Relaxed point defects in Li6TaSb17O48 (P1)

Each is one defect in a periodic cell, named by the atoms that it adds and removes. Nearby atoms may have rearranged, and its site needn't be the most stable one. Unless it was free, the lattice is the bulk crystal's, which may come from another functional.

O in place of one Sb atom (Li12O97Sb33Ta2, charge +1, atomic moments summing to 1.7 μB), loosely relaxed in r2SCAN:
144
Lattice="4.4961 0.0017 10.2223 11.2711 -0.0053 -0.0097 -0.0067 14.183 0.0052" pbc="T T T"
Li 11.265 4.753 0.015
Li 5.622 9.444 -0.001
Li 0.02 9.485 0.029
Sb 8.447 11.814 0.005
Sb 8.506 2.321 0.058
Sb 8.439 7.129 0.064
O 1.261 1.491 0.719
O 3.985 5.735 0.692
O 3.991 0.976 0.813
O 9.603 5.713 0.839
O 1.224 6.319 0.752
O 3.965 10.446 0.806
O 9.595 10.433 0.817
O 1.231 11.02 0.834
O 6.874 11 0.84
O 9.638 0.955 0.864
O 6.884 1.568 0.856
O 6.866 6.271 0.854
O 2.694 3.381 1.696
O 2.726 8.163 1.719
O 8.389 3.389 1.807
O 5.433 3.822 1.827
O 8.352 8.124 1.818
O 5.493 8.514 1.812
O 11.151 8.519 1.818
O 8.376 12.84 1.791
O 2.737 12.851 1.774
O 5.515 13.264 1.797
O 11.161 13.286 1.82
O 11.197 3.815 1.853
Sb 1.066 2.357 2.428
Sb 3.925 4.921 2.432
Sb 4.038 0.078 2.535
Sb 4.008 9.548 2.527
Sb 9.675 9.552 2.54
Sb 9.664 0.068 2.574
Sb 6.665 2.481 2.582
Sb 9.675 4.833 2.563
Sb 12.368 7.145 2.551
Sb 6.664 7.158 2.59
Sb 6.681 11.902 2.57
Sb 12.329 11.914 2.565
O 2.391 5.805 3.18
O 2.336 1.021 3.3
O 7.982 1.031 3.34
O 5.208 1.433 3.326
O 10.882 1.463 3.33
O 7.973 5.742 3.342
O 5.168 6.14 3.339
O 10.862 6.17 3.337
O 2.333 10.502 3.324
O 7.968 10.487 3.33
O 5.19 10.897 3.306
O 10.837 10.915 3.311
O 3.644 3.625 4.109
O 6.735 3.343 4.312
O 12.615 3.292 4.289
O 9.504 3.911 4.289
O 6.738 8.068 4.298
O 12.373 8.087 4.277
O 3.803 8.656 4.276
O 9.452 8.669 4.277
O 6.738 12.792 4.298
O 12.376 12.796 4.3
O 3.822 13.381 4.281
O 9.472 13.369 4.307
O 2.481 3.915 4.743
Li 10.602 7.288 5.002
Li 10.659 2.255 5.14
Sb 7.911 4.717 5.12
Li 5.129 7.251 5.053
Sb 7.87 9.474 5.098
Sb 13.486 9.482 5.086
Li 5.037 11.825 5.1
Li 10.704 11.809 5.121
Sb 7.87 14.174 5.111
Sb 13.511 14.167 5.118
Li 5.127 2.197 5.19
O 6.306 0.802 5.948
O 3.372 1.371 5.931
O 9.031 1.375 5.899
O 6.316 5.501 5.925
O 9.042 6.13 5.898
O 6.257 10.249 5.91
O 11.909 10.273 5.941
O 3.356 10.865 5.908
O 8.996 10.854 5.919
O 11.947 0.817 5.955
O 12.674 5.792 6.042
O 2.657 6.185 6.005
O 4.885 3.28 6.928
O 10.609 3.325 6.914
O 7.821 3.704 6.87
O 4.855 7.967 6.873
O 10.571 8.013 6.888
O 7.771 8.432 6.857
O 13.421 8.506 6.929
O 4.922 12.722 6.911
O 10.559 12.736 6.916
O 13.417 13.149 6.894
O 7.784 13.151 6.881
O 13.368 3.603 7.167
Sb 9.085 2.293 7.603
Sb 9.077 7.001 7.642
Sb 6.087 9.366 7.645
Sb 9.063 11.733 7.649
Sb 3.404 2.244 7.682
Ta 6.014 4.644 7.655
Sb 11.713 9.385 7.691
Sb 3.422 11.725 7.651
Sb 6.102 14.071 7.683
Sb 11.738 14.082 7.699
Ta 11.84 4.541 7.781
Sb 14.636 7.121 7.777
O 4.542 5.657 8.298
O 10.324 5.669 8.316
O 4.628 0.906 8.407
O 10.273 0.95 8.397
O 7.428 1.313 8.417
O 7.378 6.114 8.402
O 4.583 10.34 8.39
O 10.226 10.376 8.427
O 7.368 10.796 8.425
O 13.004 10.803 8.445
O 13.05 1.264 8.523
O 13.043 6.12 8.556
O 6.273 3.717 9.307
O 8.947 3.159 9.363
O 8.889 7.957 9.352
O 6.129 8.488 9.359
O 11.801 8.498 9.424
O 8.875 12.637 9.379
O 14.524 12.613 9.387
O 6.162 13.196 9.409
O 11.786 13.193 9.425
O 14.601 3.095 9.476
O 11.86 3.738 9.461
O 14.533 7.981 9.499
Li 10.135 0.001 10.213
Sb 7.37 2.332 10.17
Li 10.116 4.756 10.192
Sb 7.306 7.133 10.163
Sb 7.308 11.815 10.215
Li 15.748 14.126 10.194

O in place of one Sb atom (Li12O97Sb33Ta2, charge -1, atomic moments summing to 1.7 μB), loosely relaxed in r2SCAN:
144
Lattice="4.4961 0.0017 10.2223 11.2711 -0.0053 -0.0097 -0.0067 14.183 0.0052" pbc="T T T"
Li 5.65 0.014 -0.002
Sb 8.445 2.409 0.008
Li 11.252 4.755 0.008
Sb 8.45 7.101 0.019
Sb 8.449 11.809 0.002
O 3.98 5.733 0.715
O 3.987 0.967 0.816
O 9.593 1.013 0.849
O 1.262 1.504 0.751
O 9.608 5.71 0.836
O 1.222 6.33 0.755
O 9.597 10.437 0.822
O 3.97 10.46 0.81
O 1.229 11.026 0.832
O 6.877 10.996 0.843
O 6.869 1.578 0.865
O 6.874 6.283 0.858
O 2.707 3.379 1.717
O 2.73 8.173 1.727
O 8.371 3.41 1.817
O 5.421 3.828 1.846
O 11.188 3.822 1.848
O 8.365 8.12 1.797
O 5.498 8.528 1.816
O 11.151 8.522 1.792
O 2.734 12.857 1.769
O 8.37 12.85 1.78
O 5.519 13.259 1.802
O 11.145 13.299 1.806
Sb 12.345 2.388 2.45
Sb 4.04 0.076 2.54
Sb 9.648 0.109 2.544
Sb 3.916 4.928 2.463
Sb 12.359 7.149 2.55
Sb 9.675 9.529 2.543
Sb 4.006 9.552 2.529
Sb 6.66 2.495 2.58
Sb 9.663 4.837 2.563
Sb 6.673 7.167 2.592
Sb 6.692 11.895 2.575
Sb 12.317 11.923 2.557
O 2.376 5.823 3.174
O 2.34 1.01 3.3
O 7.97 1.043 3.343
O 5.201 1.438 3.329
O 10.879 1.471 3.325
O 5.172 6.151 3.332
O 10.845 6.182 3.314
O 2.334 10.519 3.329
O 7.974 10.484 3.338
O 5.192 10.903 3.308
O 10.833 10.913 3.301
O 7.967 5.745 3.352
O 3.617 3.701 4.168
O 12.359 8.122 4.248
O 6.727 3.346 4.318
O 12.575 3.258 4.308
O 9.49 3.911 4.286
O 6.734 8.07 4.302
O 3.803 8.672 4.273
O 9.469 8.65 4.282
O 6.74 12.797 4.296
O 12.369 12.806 4.29
O 3.819 13.361 4.275
O 9.469 13.381 4.274
O 2.412 3.999 4.782
Li 10.662 2.289 5.136
Sb 7.907 4.715 5.139
Li 4.933 7.125 5.077
Sb 7.889 9.443 5.115
Sb 13.483 9.468 5.095
Li 5.058 11.798 5.113
Li 10.705 11.803 5.116
Sb 2.245 14.175 5.123
Sb 7.878 14.179 5.106
Li 5.114 2.228 5.189
Li 10.854 7.033 5.159
O 6.309 0.804 5.942
O 11.951 0.809 5.949
O 3.4 1.34 5.934
O 9.034 1.357 5.91
O 6.312 5.492 5.944
O 9.028 6.124 5.911
O 6.296 10.267 5.926
O 11.915 10.296 5.942
O 9.017 10.847 5.923
O 3.37 10.85 5.917
O 3.201 6.135 6.005
O 12.135 5.721 6.082
O 4.902 3.269 6.942
O 10.562 3.307 6.858
O 7.815 3.689 6.879
O 4.895 8.002 6.917
O 10.534 8.05 6.902
O 7.787 8.426 6.877
O 13.397 8.495 6.903
O 4.921 12.733 6.905
O 10.555 12.753 6.906
O 7.781 13.146 6.877
O 13.414 13.135 6.885
O 13.366 3.554 7.101
Ta 11.821 4.642 7.538
Sb 9.096 2.303 7.611
Sb 9.073 11.733 7.648
Sb 3.397 2.256 7.674
Ta 6 4.652 7.678
Sb 9.093 6.976 7.663
Sb 14.626 7.045 7.677
Sb 6.096 9.355 7.653
Sb 11.721 9.375 7.682
Sb 3.432 11.723 7.653
Sb 6.103 14.084 7.681
Sb 11.746 14.091 7.7
O 4.63 0.911 8.407
O 10.274 0.942 8.403
O 7.43 1.305 8.424
O 10.283 5.632 8.363
O 4.597 5.67 8.391
O 7.381 6.117 8.417
O 4.619 10.379 8.41
O 10.257 10.403 8.437
O 7.386 10.801 8.429
O 13.022 10.795 8.447
O 13.059 1.242 8.517
O 13.046 6.098 8.532
O 6.277 3.712 9.328
O 8.948 3.142 9.38
O 11.869 3.765 9.407
O 8.898 7.955 9.368
O 14.524 7.955 9.417
O 6.167 8.524 9.393
O 11.8 8.494 9.418
O 8.874 12.649 9.378
O 14.518 12.626 9.383
O 6.158 13.197 9.405
O 11.777 13.173 9.415
O 14.609 3.096 9.46
Sb 7.367 2.334 10.181
Li 10.19 4.719 10.162
Sb 7.314 7.13 10.173
Li 4.491 9.438 10.219
Li 10.124 9.429 10.217
Sb 7.307 11.818 10.211
Li 15.726 14.172 10.191

O in place of one Sb atom (Li12O97Sb33Ta2, charge -3), loosely relaxed in r2SCAN:
144
Lattice="4.4961 0.0017 10.2223 11.2711 -0.0053 -0.0097 -0.0067 14.183 0.0052" pbc="T T T"
Li 5.648 0.023 0.007
Sb 8.417 2.417 0.005
Li 11.249 4.731 0.012
Sb 8.451 11.811 0.001
O 3.977 5.737 0.746
O 1.214 6.353 0.748
O 3.973 0.953 0.82
O 9.571 1.002 0.84
O 1.244 1.522 0.795
O 9.584 5.69 0.805
O 6.877 6.306 0.838
O 9.602 10.441 0.815
O 3.979 10.476 0.812
O 1.229 11.029 0.832
O 6.884 10.989 0.844
O 6.872 1.536 0.89
O 2.709 3.391 1.702
O 2.735 8.192 1.724
O 8.38 3.39 1.838
O 5.446 3.837 1.841
O 11.177 3.844 1.841
O 8.384 8.119 1.775
O 11.167 8.543 1.779
O 5.516 8.553 1.812
O 2.734 12.848 1.767
O 8.366 12.848 1.778
O 5.509 13.237 1.795
O 11.135 13.29 1.802
Sb 4.04 0.065 2.546
Sb 9.647 0.122 2.542
Sb 12.355 2.438 2.505
Sb 3.915 4.924 2.513
Sb 9.679 9.522 2.534
Sb 4.009 9.555 2.529
Sb 6.654 2.495 2.576
Sb 9.654 4.844 2.552
Sb 6.687 7.178 2.581
Sb 12.361 7.154 2.551
Sb 6.698 11.893 2.576
Sb 12.315 11.923 2.559
O 2.366 5.855 3.17
O 2.349 0.958 3.28
O 7.97 1.04 3.349
O 5.22 1.406 3.33
O 10.867 1.468 3.316
O 7.961 5.74 3.341
O 5.194 6.178 3.319
O 10.794 6.238 3.266
O 2.339 10.529 3.334
O 7.983 10.487 3.337
O 5.197 10.905 3.311
O 10.826 10.917 3.296
O 3.712 3.68 4.115
O 12.338 8.147 4.236
O 12.625 3.103 4.336
O 6.746 3.329 4.324
O 9.503 3.93 4.289
O 6.75 8.084 4.296
O 3.815 8.676 4.267
O 9.479 8.658 4.281
O 6.736 12.802 4.293
O 12.365 12.808 4.29
O 3.822 13.341 4.284
O 9.458 13.371 4.265
O 2.515 3.957 4.788
Sb 2.252 0.005 5.107
Sb 7.882 0 5.102
Sb 7.916 4.707 5.145
Li 4.949 7.021 5.141
Li 10.802 7.021 5.137
Sb 7.9 9.445 5.124
Sb 13.494 9.453 5.098
Li 5.061 11.8 5.114
Li 10.707 11.811 5.112
Li 5.068 2.282 5.16
Li 10.747 2.349 5.151
O 6.299 0.809 5.935
O 9.03 1.341 5.92
O 6.32 5.476 5.941
O 8.96 6.179 5.897
O 6.328 10.302 5.935
O 11.927 10.311 5.936
O 3.383 10.84 5.925
O 9.033 10.856 5.921
O 11.946 0.796 5.95
O 3.405 1.323 5.952
O 11.757 5.644 6.025
O 3.43 6.158 5.964
O 10.551 3.245 6.882
O 4.896 3.266 6.945
O 7.823 3.685 6.888
O 10.518 8.071 6.902
O 7.811 8.457 6.896
O 13.392 8.492 6.884
O 4.918 12.745 6.901
O 10.557 12.756 6.899
O 7.772 13.143 6.878
O 13.41 13.125 6.877
O 4.949 8.052 6.953
O 13.344 3.573 7.154
Ta 11.799 4.66 7.485
Sb 9.088 2.284 7.628
Sb 3.389 6.992 7.598
Sb 9.079 11.744 7.648
Sb 14.638 2.28 7.663
Ta 5.977 4.662 7.677
Sb 9.102 6.967 7.671
Sb 6.116 9.381 7.672
Sb 11.731 9.376 7.669
Sb 3.434 11.731 7.651
Sb 6.089 14.101 7.679
Sb 11.748 14.092 7.701
O 4.618 0.928 8.406
O 10.254 0.904 8.416
O 7.417 1.294 8.435
O 10.239 5.606 8.405
O 7.372 6.127 8.421
O 4.646 10.428 8.433
O 10.273 10.42 8.436
O 7.403 10.816 8.435
O 13.033 10.794 8.448
O 13.05 1.225 8.522
O 4.616 5.657 8.468
O 13.012 6.105 8.47
O 6.27 3.701 9.319
O 8.935 3.117 9.399
O 14.529 7.926 9.352
O 8.906 7.956 9.374
O 11.805 8.507 9.41
O 6.204 8.566 9.425
O 14.511 12.643 9.38
O 8.875 12.658 9.379
O 6.153 13.202 9.403
O 11.765 13.152 9.408
O 14.607 3.075 9.484
O 11.802 3.756 9.471
Li 15.722 0.041 10.196
Sb 7.344 2.333 10.2
Li 10.186 4.698 10.18
Sb 7.32 7.132 10.18
Sb 12.956 7.089 10.187
Li 4.484 9.402 10.192
Li 10.128 9.427 10.209
Sb 7.306 11.827 10.213

O in place of one Sb atom (Li12O97Sb33Ta2, charge -2, atomic moments summing to 0.8 μB), loosely relaxed in r2SCAN:
144
Lattice="4.4961 0.0017 10.2223 11.2711 -0.0053 -0.0097 -0.0067 14.183 0.0052" pbc="T T T"
Li 5.651 0.014 0.005
Sb 8.422 2.415 0.006
Li 11.25 4.748 0.009
Sb 8.449 11.809 0.001
O 3.981 5.733 0.744
O 3.98 0.958 0.82
O 9.578 1.011 0.841
O 1.251 1.514 0.778
O 9.593 5.695 0.812
O 1.223 6.338 0.754
O 6.875 6.293 0.845
O 9.6 10.44 0.818
O 3.981 10.474 0.812
O 1.232 11.028 0.832
O 6.881 10.99 0.844
O 6.87 1.551 0.883
O 2.706 3.388 1.712
O 2.728 8.195 1.719
O 8.373 3.4 1.83
O 5.433 3.83 1.845
O 11.18 3.835 1.84
O 8.376 8.12 1.781
O 5.506 8.538 1.813
O 11.158 8.534 1.781
O 8.366 12.849 1.777
O 2.735 12.853 1.769
O 5.514 13.246 1.801
O 11.136 13.295 1.801
Sb 4.039 0.07 2.547
Sb 9.643 0.116 2.54
Sb 12.347 2.415 2.485
Sb 3.916 4.919 2.506
Sb 12.361 7.158 2.549
Sb 9.675 9.525 2.537
Sb 4.009 9.556 2.528
Sb 6.655 2.493 2.582
Sb 9.659 4.839 2.555
Sb 6.683 7.174 2.585
Sb 6.696 11.893 2.576
Sb 12.314 11.926 2.557
O 2.392 5.878 3.188
O 2.341 0.972 3.285
O 7.967 1.043 3.349
O 5.208 1.422 3.334
O 10.866 1.466 3.318
O 7.968 5.745 3.345
O 5.196 6.159 3.328
O 10.818 6.214 3.28
O 2.341 10.53 3.329
O 7.981 10.483 3.338
O 5.197 10.901 3.312
O 10.829 10.914 3.297
O 3.651 3.705 4.15
O 12.342 8.147 4.238
O 12.606 3.127 4.338
O 6.734 3.34 4.324
O 9.497 3.922 4.288
O 6.741 8.078 4.301
O 9.476 8.65 4.28
O 3.808 8.673 4.268
O 6.739 12.797 4.296
O 12.366 12.804 4.29
O 3.821 13.349 4.283
O 9.463 13.375 4.267
O 2.409 4.019 4.746
Sb 2.251 0 5.109
Li 10.677 2.301 5.137
Sb 7.912 4.711 5.14
Li 4.935 7.08 5.111
Li 10.806 7.05 5.135
Sb 7.898 9.442 5.122
Sb 13.489 9.467 5.089
Li 5.065 11.794 5.117
Li 10.707 11.804 5.113
Sb 7.877 14.178 5.108
Li 5.097 2.246 5.182
O 6.304 0.805 5.939
O 11.945 0.797 5.948
O 3.4 1.332 5.945
O 9.031 1.346 5.918
O 6.317 5.483 5.948
O 8.989 6.156 5.904
O 6.319 10.286 5.935
O 11.925 10.304 5.941
O 3.38 10.842 5.923
O 9.029 10.849 5.924
O 11.859 5.68 6.031
O 3.365 6.152 5.978
O 4.906 3.263 6.949
O 10.56 3.263 6.872
O 7.825 3.687 6.885
O 4.93 8.036 6.941
O 10.522 8.066 6.901
O 7.802 8.441 6.891
O 13.398 8.481 6.88
O 4.923 12.738 6.904
O 10.557 12.754 6.901
O 7.777 13.143 6.878
O 13.414 13.128 6.879
O 13.37 3.586 7.116
Ta 11.813 4.644 7.497
Sb 9.092 2.286 7.625
Sb 3.383 7.031 7.646
Sb 9.078 11.74 7.649
Sb 3.38 2.271 7.672
Ta 5.999 4.651 7.681
Sb 9.102 6.969 7.671
Sb 6.115 9.374 7.669
Sb 11.728 9.375 7.673
Sb 3.437 11.728 7.653
Sb 6.097 14.093 7.682
Sb 11.748 14.089 7.698
O 4.622 0.919 8.407
O 10.264 0.917 8.413
O 7.421 1.3 8.433
O 10.265 5.612 8.387
O 4.61 5.664 8.422
O 7.382 6.117 8.424
O 4.637 10.406 8.425
O 10.271 10.414 8.439
O 7.4 10.809 8.437
O 13.033 10.789 8.447
O 13.05 1.241 8.513
O 13.034 6.102 8.481
O 6.275 3.706 9.329
O 8.94 3.128 9.392
O 11.821 3.761 9.444
O 14.526 7.941 9.385
O 8.908 7.952 9.374
O 6.193 8.543 9.412
O 11.803 8.495 9.408
O 14.514 12.635 9.381
O 8.877 12.656 9.379
O 6.155 13.2 9.405
O 11.772 13.16 9.409
O 14.6 3.091 9.466
Li 15.727 0.009 10.19
Sb 7.355 2.332 10.198
Li 10.187 4.708 10.172
Sb 7.323 7.129 10.182
Sb 12.95 7.091 10.208
Li 4.49 9.424 10.206
Li 10.128 9.428 10.212
Sb 7.309 11.826 10.215

Li in place of one O atom (Li13O95Sb34Ta2, charge +3), loosely relaxed in r2SCAN:
144
Lattice="4.4961 0.0017 10.2223 11.2711 -0.0053 -0.0097 -0.0067 14.183 0.0052" pbc="T T T"
Li 5.653 0.05 0.021
Li 0.021 0.467 0.022
Sb 8.479 2.334 0.006
Sb 2.878 2.371 0.028
Li 5.664 4.702 0.022
Sb 2.875 7.083 0.018
Li 0.026 9.089 0.067
Sb 2.901 11.808 0.05
Li 0.074 12.201 0.102
O 9.603 0.939 0.808
O 3.971 0.953 0.829
O 6.891 1.542 0.829
O 1.263 1.615 0.824
O 4.008 5.711 0.815
O 9.615 5.737 0.796
O 1.259 6.305 0.801
O 6.895 6.276 0.824
O 3.992 10.413 0.835
O 9.668 10.515 0.764
O 1.27 11.004 0.841
O 6.842 10.965 0.833
O 8.375 8.161 1.737
O 8.344 12.839 1.734
O 11.142 13.194 1.742
O 2.755 3.422 1.777
O 8.384 3.39 1.758
O 5.52 3.793 1.793
O 11.137 3.828 1.762
O 2.737 8.132 1.778
O 5.511 8.507 1.783
O 11.161 8.511 1.805
O 2.751 12.831 1.807
O 5.484 13.231 1.786
Sb 9.666 0.058 2.534
Sb 12.32 2.507 2.547
Sb 4.054 4.821 2.55
Sb 9.649 4.831 2.519
Sb 9.683 9.555 2.493
Sb 4.05 0.092 2.565
Sb 6.708 2.45 2.567
Sb 12.337 7.14 2.565
Sb 6.708 7.172 2.56
Sb 4.055 9.512 2.563
Sb 6.675 11.905 2.564
Sb 12.368 11.896 2.625
O 7.98 1.005 3.318
O 2.342 1.075 3.271
O 5.236 1.424 3.331
O 10.874 1.406 3.273
O 2.367 5.754 3.333
O 7.993 5.768 3.335
O 10.852 6.149 3.304
O 5.226 6.173 3.318
O 8.007 10.513 3.291
O 5.223 10.866 3.34
O 10.866 10.882 3.304
O 2.37 10.495 3.377
O 9.477 3.901 4.244
O 9.487 8.641 4.221
O 6.758 3.327 4.298
O 12.401 3.341 4.29
O 3.871 3.925 4.29
O 12.364 8.041 4.283
O 6.742 8.102 4.27
O 3.83 8.619 4.296
O 6.713 12.771 4.299
O 12.315 12.862 4.287
O 9.43 13.329 4.255
O 3.745 13.392 4.302
Sb 13.433 0.127 5.011
Sb 7.923 9.464 5.022
Li 5.065 2.365 5.102
Li 10.656 2.379 5.065
Sb 2.295 4.719 5.126
Sb 7.911 4.699 5.112
Li 10.711 7.027 5.1
Li 5.072 7.061 5.093
Sb 13.499 9.386 5.095
Li 10.667 11.831 5.081
Sb 7.846 14.161 5.093
Li 5.121 11.718 5.156
O 11.876 0.895 5.919
O 8.992 1.335 5.913
O 3.362 1.396 5.884
O 3.431 6.142 5.938
O 11.975 10.287 5.94
O 9.045 10.806 5.909
O 6.25 0.724 5.961
O 6.359 5.527 5.959
O 12 5.501 5.951
O 9.082 6.039 5.952
O 6.36 10.231 5.973
O 3.455 10.709 6.01
O 7.87 8.344 6.789
O 13.314 13.242 6.78
O 10.52 3.278 6.932
O 7.793 3.681 6.875
O 13.466 3.699 6.88
O 10.551 7.972 6.886
O 13.377 8.391 6.862
O 10.537 12.761 6.867
O 7.754 13.1 6.886
O 4.912 3.273 6.95
O 4.833 8.207 6.996
O 4.952 12.509 7.062
Sb 14.446 11.883 7.467
Sb 3.394 2.253 7.618
Sb 8.998 2.26 7.62
Sb 6.356 9.205 7.632
Sb 11.701 9.326 7.646
Sb 9.078 11.73 7.616
Sb 11.646 14.16 7.65
Ta 6.026 4.636 7.679
Ta 11.668 4.61 7.664
Sb 3.379 7.025 7.662
Sb 9.085 6.951 7.661
Sb 6.099 14.036 7.714
O 4.562 0.834 8.351
O 10.192 0.93 8.428
O 13.011 1.296 8.433
O 10.28 5.644 8.444
O 4.631 5.709 8.386
O 10.255 10.385 8.402
O 13.032 10.758 8.406
O 7.366 1.285 8.476
O 7.394 6.125 8.451
O 13.036 6.096 8.45
O 7.347 10.773 8.452
O 6.292 3.736 9.34
O 11.928 3.705 9.324
O 8.872 7.975 9.345
O 14.463 12.589 9.282
O 11.779 13.178 9.339
O 8.934 3.142 9.377
O 14.59 3.078 9.388
O 14.515 7.976 9.367
O 6.154 8.516 9.408
O 11.798 8.494 9.391
O 8.896 12.621 9.359
O 6.122 13.12 9.459
Li 15.753 4.741 10.211
Sb 12.949 7.105 10.202
Li 10.135 9.42 10.212
Sb 12.859 11.795 10.195

Li in place of one O atom (Li13O95Sb34Ta2, charge -1), loosely relaxed in r2SCAN:
144
Lattice="4.4961 0.0017 10.2223 11.2711 -0.0053 -0.0097 -0.0067 14.183 0.0052" pbc="T T T"
Li 11.265 4.708 -0.001
Li 0.083 9.032 0.05
Li 11.074 11.931 0.223
O 3.986 0.976 0.82
O 9.629 0.998 0.822
O 1.272 1.543 0.82
O 6.895 1.546 0.814
O 3.964 5.675 0.801
O 9.618 5.713 0.794
O 6.903 6.242 0.826
O 3.961 10.414 0.815
O 9.648 10.527 0.787
O 1.269 11.013 0.817
O 6.827 10.969 0.847
O 1.243 6.226 0.863
O 8.376 3.4 1.745
O 8.377 8.139 1.729
O 8.318 12.856 1.75
O 2.74 3.377 1.766
O 5.505 3.78 1.77
O 11.143 3.77 1.779
O 2.742 8.085 1.79
O 5.515 8.5 1.78
O 11.142 8.501 1.823
O 2.744 12.849 1.766
O 11.148 13.187 1.751
O 5.502 13.257 1.784
Sb 9.653 0.041 2.507
Sb 4.044 0.088 2.545
Sb 6.706 2.448 2.55
Sb 4.03 4.801 2.534
Sb 9.667 4.809 2.52
Sb 4.036 9.507 2.533
Sb 9.656 9.566 2.507
Sb 12.333 2.421 2.554
Sb 12.342 7.14 2.578
Sb 6.708 7.16 2.555
Sb 6.676 11.903 2.571
Sb 12.387 11.884 2.605
O 2.353 1.01 3.328
O 7.995 1.028 3.307
O 5.229 1.435 3.309
O 10.866 1.371 3.28
O 2.353 5.715 3.34
O 8 5.739 3.316
O 5.223 6.139 3.295
O 10.846 6.141 3.314
O 2.327 10.436 3.286
O 7.988 10.5 3.296
O 5.18 10.895 3.284
O 10.86 10.893 3.287
O 9.461 8.655 4.239
O 9.447 13.33 4.241
O 6.761 3.343 4.268
O 12.378 3.306 4.275
O 3.849 3.87 4.256
O 9.491 3.889 4.252
O 6.765 8.045 4.265
O 12.379 8.034 4.296
O 3.813 8.594 4.251
O 6.716 12.825 4.277
O 12.375 12.795 4.297
O 3.829 13.342 4.255
Li 5.099 2.342 5.104
Li 10.717 2.305 5.086
Sb 2.272 4.664 5.115
Sb 7.922 4.695 5.109
Li 5.061 7.081 5.082
Li 10.681 7.097 5.095
Sb 2.24 9.439 5.102
Sb 7.881 9.46 5.101
Li 5.082 11.774 5.084
Li 10.69 11.763 5.108
Sb 2.275 14.149 5.135
Sb 7.882 14.176 5.088
O 6.311 10.291 5.811
O 3.346 10.861 5.779
O 11.973 0.819 5.923
O 6.36 0.87 5.94
O 9.065 1.344 5.878
O 3.425 1.355 5.899
O 6.344 5.481 5.937
O 11.976 5.479 5.929
O 3.387 6.051 5.92
O 9.019 6.111 5.916
O 11.91 10.229 5.913
O 9.037 10.835 5.917
O 4.939 12.819 6.795
O 4.904 3.292 6.918
O 10.534 3.287 6.901
O 7.813 3.659 6.856
O 13.439 3.652 6.861
O 4.879 7.931 6.857
O 10.516 8.013 6.88
O 13.397 8.418 6.873
O 7.721 8.452 6.873
O 10.561 12.733 6.866
O 13.43 13.131 6.882
O 7.805 13.17 6.867
Sb 9.043 2.24 7.601
Sb 3.411 2.253 7.618
Sb 3.389 7.002 7.617
Sb 8.987 7.063 7.627
Sb 3.522 11.649 7.637
Sb 9.08 11.74 7.644
Ta 11.633 4.649 7.658
Ta 6.022 4.652 7.673
Sb 11.693 9.363 7.669
Sb 5.938 9.461 7.659
Sb 6.102 14.08 7.65
Sb 11.743 14.073 7.65
O 10.227 5.676 8.35
O 10.276 0.942 8.368
O 4.651 0.952 8.397
O 13.046 1.298 8.444
O 4.594 5.643 8.4
O 7.404 6.053 8.435
O 13.041 6.069 8.433
O 10.209 10.359 8.429
O 7.414 1.277 8.462
O 7.475 10.845 8.46
O 12.874 10.765 8.47
O 6.266 3.701 9.327
O 11.89 3.716 9.318
O 8.933 3.137 9.36
O 14.564 3.135 9.371
O 8.908 7.896 9.398
O 14.525 7.933 9.354
O 6.176 8.403 9.413
O 11.763 8.409 9.373
O 8.907 12.723 9.381
O 14.341 12.756 9.445
O 6.078 13.118 9.383
O 11.676 13.21 9.383
Li 10.116 0.029 10.185
Li 4.503 0.275 10.206
Sb 12.972 2.35 10.206
Sb 7.361 2.352 10.22
Li 10.105 4.729 10.207
Sb 7.315 7.072 10.213
Sb 12.952 7.088 10.189
Li 10.089 9.397 10.193
Sb 7.381 11.828 10.202
Sb 12.813 11.82 10.157
